Relaxed point defects in As12SeS8 (Cm)

Each is one defect in a periodic cell, named by the atoms that it adds and removes. Nearby atoms may have rearranged, and its site needn't be the most stable one. Unless it was free, the lattice is the bulk crystal's, which may come from another functional.

One As vacancy (As35S24Se3, net moment 1 μB), relaxed in r2SCAN+rVV10:
62
Lattice="-8.5332 4.9233 6.5215 0.007 -9.8466 6.5305 0.0209 0 19.5916" pbc="T T T"
As -0.108 0.005 3.178
S -3.653 0 4.271
S -0.773 -4.93 6.393
S -3.677 -3.159 6.43
As -0.534 -1.238 6.516
As -2.723 -4.89 7.495
S -1 -8.141 8.554
As -6.336 -1.249 8.646
S -0.916 -1.708 8.711
As -4.173 0 8.686
As -6.337 1.25 8.651
As -3.435 -6.198 10.813
As -1.299 -4.907 10.813
S -6.628 -1.716 10.8
S -6.626 1.71 10.806
As -3.482 -3.699 10.852
S -3.68 -0.008 10.853
As -5.669 -0.005 11.885
As -7.042 -4.931 12.945
As -0.52 -8.604 13.049
S -3.658 -6.701 12.968
S -0.752 -4.929 12.968
S -3.741 -3.281 13.019
As -0.671 -1.237 12.953
As -2.71 -4.981 14.057
S -0.951 -1.713 15.118
S -0.897 -8.137 15.246
Se -6.464 -4.911 15.224
As -6.373 -1.214 15.174
As -4.2 0.021 15.155
As -6.35 1.287 15.193
As -0.019 -0.008 16.229
As -3.484 -6.184 17.348
As -3.482 -3.687 17.326
S -6.604 -1.681 17.334
S -3.645 0.007 17.307
As -1.32 -4.938 17.37
S -6.591 1.732 17.356
As -5.599 0.011 18.404
As -0.661 -8.599 19.494
S -3.785 -6.62 19.507
S -0.824 -4.92 19.535
S -3.785 -3.213 19.475
As -0.651 -1.259 19.477
Se -7.007 -4.927 19.627
As -2.812 -4.908 20.574
S -0.975 -1.712 21.631
S -0.938 -8.139 21.662
As -6.32 -1.295 21.732
As -4.17 -0.026 21.703
As -6.345 1.205 21.704
As -8.485 -4.927 22.811
As -1.311 -4.93 23.831
As -3.497 -6.136 23.87
As -3.446 -3.637 23.858
S -6.578 -1.732 23.895
S -6.597 1.677 23.861
As -5.596 -0.008 24.946
As -0.651 -8.611 25.996
S -3.741 -6.577 26.035
As -7.031 -4.92 25.974
Se -6.398 -4.938 28.242
